Relaxed structures: In0.5Ga0.5P/In0.5Al0.25Ga0.25As0.625P0.375 on GaAs(001)

Each layer is strained to the substrate's lattice, and an alloy is one quasirandom cell.

Bulk In0.5Al0.25Ga0.25As0.625P0.375, strained in its (001) plane (4 Al, 10 As, 4 Ga, 8 In and 6 P atoms), relaxed in r2SCAN+rVV10:
32
Lattice="7.9917 0 0 0 7.9917 0 0 0 11.8561" pbc="T T T"
Al 3.999 4.064 0.642
Al 7.99 4.108 0.7
In 3.996 7.936 0.666
Ga 7.989 7.867 0.71
As 2.014 4.122 2.085
As 5.978 4.12 2.088
As 1.907 7.883 2.196
As 6.083 7.882 2.198
In 1.953 2.035 3.642
In 6.036 2.033 3.642
Ga 2.02 5.972 3.673
Ga 5.97 5.971 3.675
P 3.994 6.004 4.982
As 0 5.9 5.087
As 3.995 1.96 5.211
As 7.989 2.076 5.34
In 3.993 4.097 6.639
Al 0.001 4.068 6.687
In 3.997 7.857 6.722
In 0.001 7.902 6.77
As 1.903 4.131 8.179
As 6.084 4.121 8.177
P 2.016 7.871 8.296
P 5.979 7.867 8.296
In 2.003 1.999 9.67
In 5.987 1.993 9.672
Al 1.98 6.01 9.719
Ga 6.019 6.004 9.72
P 3.999 5.9 10.995
P 0.003 5.996 11.092
P 3.995 2.102 11.203
As 0 1.985 11.321

A superlattice of the two layers (6 Al, 17 As, 19 Ga, 23 In and 31 P atoms), relaxed in r2SCAN:
96
Lattice="7.9917 0 0 0 7.9917 0 0 0 34.782" pbc="T T T"
Ga 4.009 4.078 0.595
Ga 4.014 7.896 0.61
Ga 7.972 4.065 0.669
In 7.971 7.93 0.677
P 2.014 4.039 1.9
P 5.97 4.113 1.979
P 2.126 7.966 2.009
P 5.862 7.87 2.089
In 2.057 2.043 3.453
In 5.943 2.031 3.451
In 2.039 5.963 3.521
Ga 5.943 5.953 3.471
P 7.867 5.991 4.833
P 0.003 1.992 4.915
P 4.115 5.887 4.969
P 4.002 2.112 5.064
Ga 4.04 4.032 6.428
In 7.954 4.021 6.408
In 4.035 7.966 6.423
In 7.945 7.959 6.413
P 2.106 4.102 7.779
P 5.89 3.996 7.9
P 1.995 7.882 7.894
P 5.989 0.008 8.015
In 2.039 2.03 9.249
Ga 2.041 5.955 9.238
Ga 5.952 2.036 9.271
Ga 5.96 5.964 9.254
P 0.004 5.888 10.495
P 7.886 2.106 10.6
P 4.001 5.988 10.632
P 4.103 1.995 10.736
Ga 7.956 4.032 11.943
Ga 4.03 4.022 11.999
Ga 4.039 7.957 12.011
In 7.961 7.96 11.955
P 1.974 3.987 13.216
P 2.089 0.013 13.329
P 6.018 4.096 13.34
P 5.915 7.887 13.453
In 1.984 2.038 14.827
In 6.005 2.03 14.83
In 1.995 5.959 14.782
Ga 5.994 5.955 14.809
P 4.088 5.877 16.198
P 7.899 5.976 16.241
P 3.994 2.109 16.341
P 7.99 1.988 16.412
Al 7.97 4.039 17.647
Ga 7.967 7.918 17.638
Al 4.015 4.04 17.666
In 4.011 7.945 17.66
As 1.993 4.113 19.044
As 5.997 4.089 19.088
As 1.887 7.887 19.136
As 6.098 7.905 19.18
In 1.946 2.029 20.606
Ga 2.005 5.974 20.623
Ga 5.984 5.973 20.636
In 6.039 2.027 20.659
P 3.991 6.006 21.932
As 0.002 5.901 22.06
As 3.978 1.957 22.19
As 0.012 2.074 22.33
In 3.989 4.102 23.606
Al 0.004 4.071 23.664
In 3.994 7.85 23.694
In 0.004 7.897 23.747
As 6.084 4.123 25.147
As 1.902 4.136 25.155
P 2.014 7.872 25.271
P 5.98 7.869 25.266
In 1.996 2.001 26.645
In 5.995 1.994 26.648
Al 1.976 6.014 26.692
Ga 6.025 6.007 26.692
P 3.997 5.904 27.95
P 0.006 6.001 28.076
P 3.995 2.099 28.165
As 0.001 1.984 28.315
Al 3.995 4.069 29.442
Al 0.003 4.114 29.543
In 3.991 7.932 29.483
Ga 0.001 7.863 29.573
As 2.038 4.129 30.908
As 5.956 4.139 30.893
As 6.058 7.869 31.034
As 1.93 7.88 31.051
In 5.99 2.05 32.427
In 2.002 2.051 32.475
Ga 2.062 5.958 32.523
Ga 5.931 5.957 32.519
As 7.99 5.892 33.857
P 3.999 5.986 33.929
As 4.022 1.991 34.096
As 7.967 2.106 34.062
